Relaxed structures: amorphous Ta48W26Ge17Ti9 oxide

A learned potential made each cell by melting and quenching, and DFT then relaxed it at 0 K.

A cell of the glass, with its volume free (Ge5O72Ta14Ti3W7), relaxed in r2SCAN+rVV10:
101
Lattice="12.0549 0 0 0 12.0549 0 0 0 12.0549" pbc="T T T"
W 6.299 5.154 0.028
O 1.476 11.246 0.047
O 9.724 7.924 0.198
W 2.952 3.965 0.522
O 4.279 5.168 0.559
O 10.35 5.054 0.801
O 1.521 4.731 1.026
O 7.332 0.885 1.247
O 8.203 10.341 1.179
O 11.403 10.347 1.175
Ta 9.79 9.401 1.278
Ta 6.345 11.115 1.288
O 4.72 0.232 1.411
O 3.33 2.639 1.666
O 2.176 9.345 1.827
W 1.134 10.682 1.834
O 6.417 5.522 1.874
O 5.422 9.845 2.309
O 2.004 0.166 2.42
O 7.615 3.269 2.508
Ta 3.723 0.94 2.82
W 7.115 1.55 2.925
O 9.903 8.881 3.041
O 8.565 6.569 3.218
O 6.792 11.682 3.299
O 5.438 1.973 3.412
Ta 7.535 5.049 3.378
O 0.433 10.411 3.602
O 4.259 11.672 4.005
O 6.936 8.831 4.081
Ti 5.629 10.312 4.121
O 8.308 1.526 4.334
O 2.747 2.254 4.262
Ta 8.617 8.213 4.338
O 8.958 4.129 4.456
O 6.415 5.162 4.831
Ge 1.003 9.994 5.203
O 1.959 8.537 5.263
O 4.316 6.682 5.402
O 4.613 9.393 5.509
Ta 8.903 2.801 5.701
O 9.053 9.435 5.739
O 2.137 11.229 5.74
O 10.562 1.951 5.848
W 2.635 2.934 5.888
O 3.992 4.124 5.942
O 8.744 7.002 5.862
O 6.47 10.964 5.898
O 1.071 4.021 5.995
Ti 5.275 5.435 6.347
O 11.761 9.988 6.348
Ta 3.26 7.841 6.487
O 1.228 1.455 6.6
O 7.261 2.331 6.696
O 3.624 1.716 6.811
O 9.357 4.102 7.144
W 5.492 10.087 7.118
Ge 11.6 1.507 7.19
O 6.704 8.545 7.153
Ta 8.531 8.335 7.267
Ta 2.571 0.03 7.358
O 4.349 11.53 7.462
O 6.642 4.78 7.625
O 2.014 7.139 7.647
Ge 0.617 4.181 7.734
O 4.572 6.408 7.826
O 4.001 8.988 7.817
O 11.032 0.077 7.901
O 2.316 3.71 8.111
Ta 11.312 10.199 8.236
O 11.653 2.87 8.287
O 9.515 9.602 8.346
O 1.534 10.808 8.347
W 6.454 2.485 8.377
O 0.031 5.608 8.401
Ta 8.443 4.946 8.507
O 8.557 6.835 8.5
O 11.938 8.416 8.558
O 6.523 0.886 8.934
O 4.755 2.999 8.947
O 6.097 10.256 8.899
O 2.423 1.039 9.138
Ge 3.063 2.628 9.293
O 7.677 3.262 9.424
Ta 0.909 7.06 9.418
Ti 4.3 6.667 9.626
O 9.615 4.888 9.979
O 2.599 6.217 10.044
O 11.782 10.634 10.051
O 3.559 10.774 10.238
Ge 5.058 9.915 10.27
O 5.481 5.528 10.417
O 4.835 8.2 10.44
Ta 1.644 10.48 10.362
O 1.665 8.669 10.467
O 11.713 6.611 10.779
O 2.72 3.222 10.898
Ta 9.98 6.057 11.504
O 5.974 10.527 11.618
O 7.873 5.945 11.663
O 6.549 3.476 11.99

A cell of the glass, with its volume free (Ge5O73Ta14Ti2W8), relaxed in r2SCAN+rVV10:
102
Lattice="11.563 0 0 0 11.563 0 0 0 11.563" pbc="T T T"
O 6.805 1.237 0.083
Ta 1.427 8.139 0.213
O 8.467 10.131 0.203
O 4.554 2.502 0.584
O 5.08 6.44 0.608
O 9.441 1.3 0.794
Ta 10.269 9.645 0.823
Ta 6.76 10.672 0.795
Ta 8.02 2.499 0.939
O 11.406 3.47 0.859
O 3.229 8.556 0.969
O 7.017 4.371 1.134
O 0.715 6.653 1.176
Ge 10.519 6.499 1.267
O 6.089 9.038 1.413
O 9.629 7.929 1.594
O 0.67 9.357 1.683
O 5.318 0.177 1.982
Ta 4.605 7.889 1.968
O 7.704 11.386 2.413
Ta 4.521 2.276 2.477
W 11.316 3.828 2.538
O 6.761 2.292 2.642
O 9.197 3.205 2.605
O 10.231 10.394 2.586
O 10.428 5.447 2.742
O 2.73 1.868 2.755
O 3.418 6.555 2.83
O 1.42 4.549 2.897
O 4.296 4.04 2.991
O 6.094 6.82 3.231
Ge 0.172 9.962 3.409
O 0.18 2.407 3.579
O 4.323 8.973 3.563
O 1.316 11.309 3.588
W 6.444 0.324 3.663
Ta 2.966 5.14 3.9
O 4.886 1.239 4.104
Ta 8.138 2.959 4.21
O 6.738 4.318 4.303
O 0.862 8.579 4.263
Ta 1.731 1.355 4.372
O 9.595 1.482 4.531
O 6.323 10.289 4.461
W 6.179 6.025 4.795
O 7.254 1.382 4.956
O 1.85 6.281 5.085
O 10.816 10.578 5.052
O 2.558 3.385 5.203
O 4.46 5.429 5.254
Ta 4.819 9.306 5.362
O 7.807 6.335 5.499
O 2.998 0.611 5.608
O 8.968 3.922 5.571
W 10.316 0.549 5.842
O 0.478 1.241 5.843
O 5.611 7.734 5.805
W 1.54 7.883 5.898
O 2.955 9.039 5.92
O 10.588 5.9 6.454
O 5.059 10.791 6.604
O 11.477 8.528 6.651
O 4.867 2.397 6.762
O 8.857 11.35 6.846
Ti 4.047 0.665 7.04
Ta 8.804 5.324 6.983
W 2.907 3.581 7.065
O 6.919 4.661 7.333
O 10.149 1.817 7.358
O 1.961 7.193 7.527
Ge 10.517 7.345 7.525
O 1.626 4.664 7.577
O 8.799 7.16 7.769
O 2.537 2.063 7.869
O 4.214 4.434 8.024
Ge 8.765 1.054 8.121
O 7.362 2.092 8.131
Ta 5.911 3.33 8.184
O 3.154 11.068 8.32
O 9.472 4.52 8.62
O 0.465 0.093 8.932
O 11.344 7.015 9.013
Ti 1.328 6.106 9.062
O 5.005 1.692 9.219
W 1.967 11.201 9.649
O 8.946 0.335 9.691
O 0.584 4.649 9.916
O 5.892 4.211 9.988
O 10.892 2.303 10.13
Ta 10.369 4.145 10.248
O 2.139 6.918 10.44
O 1.905 9.586 10.368
O 2.883 0.74 10.844
Ge 10.214 0.862 10.804
O 7.494 6.439 10.782
Ta 4.822 1.068 10.915
O 5.427 10.827 10.946
O 8.609 3.379 10.988
O 11.215 8.503 11.14
W 6.321 5.359 11.373
O 11.181 11.127 11.4
O 9.989 5.585 11.458

A cell of the glass, with its volume free (Ge5O72Ta14Ti3W7), relaxed in r2SCAN+rVV10:
101
Lattice="11.2977 0 0 0 11.2977 0 0 0 11.2977" pbc="T T T"
O 2.63 9.924 0.245
W 9.337 6.473 0.473
O 1.896 4.901 0.801
O 9.823 8.132 0.819
O 5.252 10.397 0.794
O 3.202 0.896 1.173
O 6.876 3.49 1.274
O 2.657 7.341 1.318
O 6.72 8.446 1.356
O 7.279 0.558 1.493
Ta 1.62 11.097 1.547
O 10.369 5.56 1.615
O 7.868 6.037 1.57
O 4.853 6.285 1.933
Ge 6.693 10.211 1.904
O 3.76 3.712 1.954
O 9.158 2.273 2.195
O 0.378 9.752 2.206
O 0.713 1.304 2.313
W 7.158 2.2 2.349
Ta 3.088 5.541 2.263
Ti 10.126 8.977 2.649
Ta 6.507 6.712 2.657
O 8.484 9.855 2.654
O 5.374 1.933 2.961
O 1.492 6.309 3.118
Ta 10.719 2.315 3.165
O 2.72 10.455 3.179
O 10.06 7.361 3.333
Ti 11.178 5.856 3.414
O 0.044 3.994 3.525
W 4.007 3.052 3.684
O 6.336 10.402 3.692
O 6.482 5.234 3.767
O 3.723 7.914 3.932
O 3.375 4.842 4.04
O 2.708 2.028 4.107
O 7.485 2.735 4.105
O 7.049 7.838 4.151
W 2.819 9.257 4.53
Ta 7.754 9.502 4.623
O 9.816 9.563 4.646
O 10.466 1.531 4.804
O 1.128 8.684 4.883
O 8.896 4.622 5.111
O 5.093 3.323 5.233
O 11.242 6.125 5.349
Ta 6.803 4.113 5.359
Ge 11.12 9.661 5.89
O 0.933 11.048 5.862
O 3.69 9.798 6.023
W 9.813 5.595 6.267
O 8.747 7.05 6.277
O 6.616 5.762 6.391
O 7.643 9.885 6.422
Ta 11.202 1.267 6.595
O 1.392 2.468 6.697
O 7.306 3.153 6.932
O 10.086 10.742 7.009
O 9.569 1.899 7.244
O 10.751 4.139 7.157
O 0.003 8.47 7.219
O 3.293 0.666 7.423
Ta 7.375 6.629 7.925
O 2.812 8.122 7.894
Ti 3.301 10.212 7.901
O 9.005 5.452 8.148
O 4.025 3.363 8.169
O 0.449 6.161 8.244
Ta 2.542 2.16 8.257
O 8.647 8.261 8.337
Ta 8.624 10.102 8.325
O 7.638 0.522 8.443
Ta 8.094 2.308 8.422
W 1.149 7.8 8.476
O 0.585 1.226 8.583
O 6.174 7.993 8.589
O 1.572 10.103 8.668
O 6.179 5.463 8.89
Ta 10.748 4.462 9.006
Ge 5.284 4.023 9.273
O 4.3 10.425 9.4
O 6.659 2.987 9.49
O 9.566 3.113 9.535
O 1.347 3.854 9.455
O 10.077 10.443 9.531
Ge 0.392 11.09 9.599
O 2.518 6.482 9.841
O 2.911 1.321 9.917
O 7.453 9.892 10.081
O 0.877 8.277 10.205
O 10.277 5.772 10.361
Ta 6.537 8.351 10.443
Ge 2.491 4.829 10.477
O 7.826 6.949 10.508
O 4.177 4.357 10.599
O 4.675 7.995 10.798
O 5.417 1.477 10.939
W 4.214 0.295 11.033
Ta 2.841 8.099 11.034
O 0.599 0.185 11.262

A cell of the glass, with its volume free (Ge5O73Ta14Ti2W8), relaxed in r2SCAN+rVV10:
102
Lattice="11.4019 0 0 0 11.4019 0 0 0 11.4019" pbc="T T T"
O 5.37 2.153 0.086
O 11.045 2.024 0.213
Ta 1.391 3.061 0.531
O 8.771 3.898 0.455
W 8.435 8.053 0.62
Ta 6.608 1.023 0.8
Ta 0.158 0.055 1.018
O 5.638 4.763 1.007
O 9.77 9.032 1.044
Ta 5.429 9.641 1.127
Ta 9.348 2.276 1.241
O 4.826 7.523 1.231
O 1.626 1.21 1.291
O 3.198 3.339 1.302
O 7.602 6.55 1.609
O 7.068 8.97 1.691
O 3.603 10.048 1.743
O 9.928 0.422 1.806
O 0.946 4.228 1.935
Ge 5.916 6.22 1.909
O 7.63 1.948 2.045
O 5.783 11.288 2.083
O 0.98 10.099 2.195
O 0.088 6.827 2.432
O 2.921 6.02 2.595
O 10.119 3.055 2.728
W 1.155 5.698 3.135
W 2.48 10.138 3.228
O 5.38 6.133 3.558
O 5.747 3.374 3.823
O 2.843 0.388 3.901
O 3.414 8.707 3.869
O 9.785 9.254 3.884
Ti 3.579 6.838 4.197
Ge 10.77 3.155 4.329
O 0.449 4.519 4.454
O 7.995 0.603 4.572
O 0.272 1.68 4.591
O 1.818 6.681 4.644
O 9.666 6.641 4.787
O 1.355 10.019 4.837
O 7.406 8.331 5.042
W 5.635 4.533 5.066
O 9.425 3.608 5.313
O 7.168 5.531 5.333
W 9.305 8.396 5.267
O 3.889 5.194 5.363
Ta 1.651 0.773 5.542
O 4.771 7.42 5.857
W 7.709 0.094 6.168
Ta 9.207 5.304 6.219
O 10.948 8.515 6.333
O 5.846 11.3 6.325
O 8.755 10.03 6.407
O 2.367 2.155 6.475
Ti 6.714 7.355 6.451
O 5.789 3.531 6.595
O 2.964 10.843 6.56
Ta 1.224 9.227 6.696
O 0.412 11.384 6.81
O 2.393 7.796 6.88
O 8.463 7.057 6.979
O 8.358 1.419 7.184
O 10.764 5.301 7.201
Ta 3.802 6.436 7.296
Ge 4.404 0.018 7.368
O 8.083 4.497 7.518
O 5.658 5.918 7.647
O 3.11 4.732 7.716
O 6.465 8.555 7.867
O 4.325 1.634 8.012
O 1.015 3.477 8.272
Ta 2.933 2.903 8.393
Ta 6.488 4.139 8.432
O 0.998 9.67 8.51
O 4.696 10.439 8.762
O 7.51 11.05 8.809
Ta 0.364 0.074 8.851
O 1.811 1.141 8.935
O 10.109 1.006 9.001
W 0.13 4.901 8.982
O 3.789 7.277 9.043
Ge 8.356 1.201 9.14
O 0.97 6.396 9.062
O 7.206 2.541 9.155
Ta 6.338 9.663 9.331
O 4.728 3.783 9.36
O 9.742 4.62 9.438
O 7.041 5.259 9.956
O 2.69 2.987 10.363
O 7.711 8.68 10.481
O 0.589 4.341 10.73
Ge 8.633 5.135 10.668
O 5.018 8.825 10.694
O 0.172 10.82 10.688
W 3.695 7.377 10.879
O 8.275 1.159 11.056
O 3.486 5.611 11.13
O 6.209 10.793 11.131
O 9.353 6.647 11.191
O 2.239 8.127 11.317
Ta 4.377 3.805 11.358

A cell of the glass, with its volume free (Ge5O72Ta14Ti3W7), relaxed in r2SCAN+rVV10:
101
Lattice="11.4143 0 0 0 11.4143 0 0 0 11.4143" pbc="T T T"
O 10.585 6.741 0.246
O 6.699 11.1 0.33
O 9.114 2.187 0.624
O 1.823 6.751 0.682
O 8.898 5.168 0.815
O 5.191 7.989 0.828
W 5.234 6.237 0.936
Ti 2.363 5.114 1.014
O 3.054 2.606 1.054
O 0.8 9.234 1.115
Ta 4.992 10.085 1.119
W 8.135 10.363 1.481
O 4.539 0.439 1.72
O 0.79 4.69 1.86
Ta 10.507 5.504 1.953
O 3.415 9.517 1.989
O 3.862 5.743 2.064
O 9.124 9.008 2.135
O 6.466 5.615 2.199
O 6.554 9.715 2.27
O 8.578 0.304 2.448
Ti 9.275 2.358 2.421
O 11.104 1.954 2.543
O 7.454 2.97 2.653
O 2.201 0.253 2.782
W 3.549 1.62 2.804
O 4.767 3.164 2.829
Ta 1.659 9.786 2.759
O 9.735 4.152 2.895
O 10.371 6.901 3.174
Ta 6.23 4.1 3.412
O 11.191 10.054 3.417
O 1.741 7.971 3.471
O 2.241 2.674 3.641
Ge 0.538 2.34 3.997
Ta 10.132 8.643 3.96
O 4.407 1.142 4.307
O 9.235 1.932 4.328
O 5.274 5.313 4.764
O 0.102 3.744 4.947
O 8.561 9.077 4.968
O 1.98 9.947 4.953
O 0.487 0.992 5.125
O 6.968 3.585 5.189
Ta 1.756 7.746 5.366
O 11.234 8.199 5.406
O 3.681 7.887 5.591
O 5.099 10.479 5.621
O 1.542 5.926 5.661
O 6.762 1.016 5.813
Ta 8.278 2.177 5.806
O 8.37 6.435 5.904
Ge 1.6 11.347 5.93
W 4.94 0.855 6.287
Ge 7.971 8.086 6.295
Ge 4.79 8.955 6.37
O 3.089 0.697 6.472
O 4.853 2.72 6.511
Ta 5.423 4.569 6.46
Ta 0.485 4.548 6.646
O 6.27 8.1 6.642
O 9.42 1.095 6.903
O 8.939 3.636 6.891
O 10.566 5.634 7.207
O 1.662 8.327 7.339
O 0.257 2.731 7.429
O 4.03 5.317 7.417
Ti 8.67 5.325 7.354
O 0.782 11.171 7.474
O 6.81 5.062 7.606
O 8.807 8.389 7.807
O 4.02 9.442 7.915
O 5.329 0.462 8.032
Ta 10.924 1.108 7.991
O 1.663 4.794 8.118
O 9.877 10.902 8.725
W 2.711 8.447 8.791
O 3.977 7.149 9.083
O 3.935 3.556 9.237
Ta 3.101 5.324 9.164
O 8.912 5.755 9.302
O 7.181 10.067 9.254
Ta 9.05 9.44 9.363
O 1.629 6.943 9.605
O 10.432 1.742 9.731
Ta 6.042 0.04 9.84
O 7.53 1.289 9.81
O 2.009 1.461 9.922
O 10.729 8.639 9.937
O 1.999 9.361 10.162
O 4.739 1.46 10.552
W 3.226 2.465 10.591
Ge 9.069 1.166 10.652
O 2.14 4.283 10.737
O 4.702 10.21 10.665
W 8.568 6.392 10.914
O 8.36 8.207 10.937
O 4.255 5.485 11.02
O 6.787 6.082 11.077
Ta 0.677 7.99 11.073
O 9.145 10.824 11.25

A cell of the glass, with its volume free (Ge5O73Ta14Ti2W8), relaxed in r2SCAN+rVV10:
102
Lattice="11.5568 0 0 0 11.5568 0 0 0 11.5568" pbc="T T T"
O 8.056 11.539 0.016
O 1.618 2.96 0.067
O 10.705 5.222 0.07
O 5.791 3.981 0.244
O 8.068 8.839 0.154
O 8.56 3.803 0.42
O 5.878 7.125 0.564
O 0.661 0.302 0.811
Ti 0.339 2.099 1.028
O 10.556 9.173 1.09
O 3.569 5.899 1.19
Ge 3.833 11.065 1.23
O 7.28 1.902 1.363
O 8.92 6.542 1.439
W 0.62 10.084 1.395
O 3.705 1.251 1.495
W 9.693 4.785 1.666
Ti 7.137 0.039 1.843
O 9.726 1.202 1.77
Ta 8.893 8.443 1.838
O 5.5 10.792 1.782
O 10.853 3.428 1.953
Ta 6.604 3.652 2.003
O 2.483 10.255 1.95
Ge 6.025 7.163 2.31
O 8.588 10.387 2.312
O 0.909 8.586 2.594
O 1.471 2.07 2.688
O 5.852 5.415 2.656
O 8.315 4.245 2.837
O 10.931 5.759 2.805
O 11.189 10.923 2.849
O 5.323 2.772 2.916
O 7.241 8.197 2.885
W 3.243 2.231 2.996
O 4.443 7.591 2.98
O 3.197 4.115 3.075
W 3.534 5.948 3.16
W 9.601 0.274 3.319
O 7.733 0.632 3.512
O 1.906 6.466 3.541
O 9.923 8.189 3.494
Ta 11.54 7.302 3.599
O 3.455 1.343 4.43
O 10.017 1.705 4.415
O 4.148 5.769 4.893
O 9.778 10.621 4.9
O 11.479 6.954 5.474
O 10.75 4.03 5.747
O 1.845 4.359 5.742
Ge 10.124 2.43 6.014
O 4.542 3.322 6.215
Ta 0.383 5.377 6.386
O 8.165 8.897 6.356
Ta 3.559 4.883 6.539
W 9.363 10.089 6.566
O 11.167 1.226 6.756
O 5.961 1.357 6.868
O 8.62 2.561 6.882
O 2.471 1.33 7.081
O 2.023 6.398 7.135
O 8.627 0.01 7.298
O 7.448 6.107 7.283
O 10.774 9.383 7.487
Ta 4.189 1.988 7.636
O 3.981 8.782 7.6
O 4.355 6.136 7.76
Ge 0.937 1.17 7.883
Ta 7.432 1.505 7.982
O 3.038 3.752 8.089
O 11.136 5.357 8.061
O 4.39 0.072 8.278
W 3.105 7.515 8.312
O 1.563 8.474 8.722
O 5.808 2.769 8.828
O 0.772 11.264 8.817
O 0.771 2.564 8.943
W 7.58 6.565 8.917
O 7.845 8.361 9.02
O 7.014 11.475 9.11
Ta 0.067 9.585 9.379
O 9.034 5.724 9.591
O 3.545 2.029 9.716
O 8.221 2.144 9.699
O 6.135 5.94 9.813
O 9.799 10.173 9.799
Ta 2.087 3.552 9.879
Ta 10.999 5.916 9.915
Ta 5.071 11.307 9.948
O 1.321 5.29 9.952
O 10.979 7.72 9.971
O 3.66 7.256 10.115
Ta 7.917 9.991 10.248
O 5.961 9.7 10.39
Ge 5.073 2.867 10.479
O 3.898 4.344 10.452
O 5.602 1.247 11.041
O 0.901 9.659 11.141
O 3.614 10.812 11.082
O 10.603 2.072 11.153
Ta 4.636 6.041 11.179
Ta 8.785 1.917 11.452
